Relaxed structures: Pn-3m Cu2O(110) on Fm-3m GeTe(110)

1 cell of Cu2O(110) on 1 of GeTe(110), with [001] along [1-10]; the film is strained by −0.9% and −0.9% in the plane and +1.5% along its normal. The learned potential PET-MAD placed the film on the substrate, for up to three pairs of terminations. DFT then relaxed up to 6 Å on each side of the interface, with the rest of the substrate held and the rest of the film rigid, and the same atoms of each slab alone.

The strained slab of Pn-3m Cu2O(110) alone (32 Cu and 16 O atoms), relaxed in r2SCAN+rVV10:
48
Lattice="4.2036 0 0 0 5.9447 0 0 0 35.84" pbc="T T F"
Cu 3.893 1.458 6.62
O 2.123 1.458 7.211
O 0.073 4.43 7.324
Cu 1.214 3.043 7.44
Cu 1.214 5.817 7.44
Cu 3.228 4.43 8.813
Cu 2.951 1.457 8.918
O 4.147 1.458 10.334
Cu 1.044 2.935 10.324
O 2.122 4.43 10.3
Cu 1.044 5.925 10.324
Cu 3.113 1.456 11.838
Cu 3.112 4.428 11.837
O 2.083 1.456 13.358
Cu 1.012 2.945 13.358
O 4.14 4.428 13.358
Cu 1.013 5.911 13.359
Cu 3.112 1.456 14.879
Cu 3.113 4.428 14.88
O 4.14 1.456 16.401
Cu 1.013 2.939 16.401
O 2.083 4.428 16.401
Cu 1.012 5.917 16.4
Cu 3.113 1.456 17.922
Cu 3.112 4.428 17.921
O 2.083 1.456 19.443
Cu 1.012 2.945 19.442
O 4.14 4.428 19.443
Cu 1.013 5.911 19.443
Cu 3.112 1.456 20.963
Cu 3.113 4.428 20.965
O 4.14 1.456 22.485
Cu 1.013 2.939 22.485
O 2.083 4.428 22.485
Cu 1.012 5.917 22.484
Cu 3.113 1.456 24.007
Cu 3.112 4.428 24.006
O 2.124 1.461 25.542
Cu 1.062 2.962 25.508
O 4.165 4.434 25.491
Cu 1.065 5.903 25.512
Cu 2.977 4.427 26.905
Cu 3.189 1.459 27.06
Cu 1.2 0.074 28.391
Cu 1.2 2.844 28.397
O 0.057 1.459 28.528
O 2.126 4.431 28.578
Cu 3.886 4.434 29.245
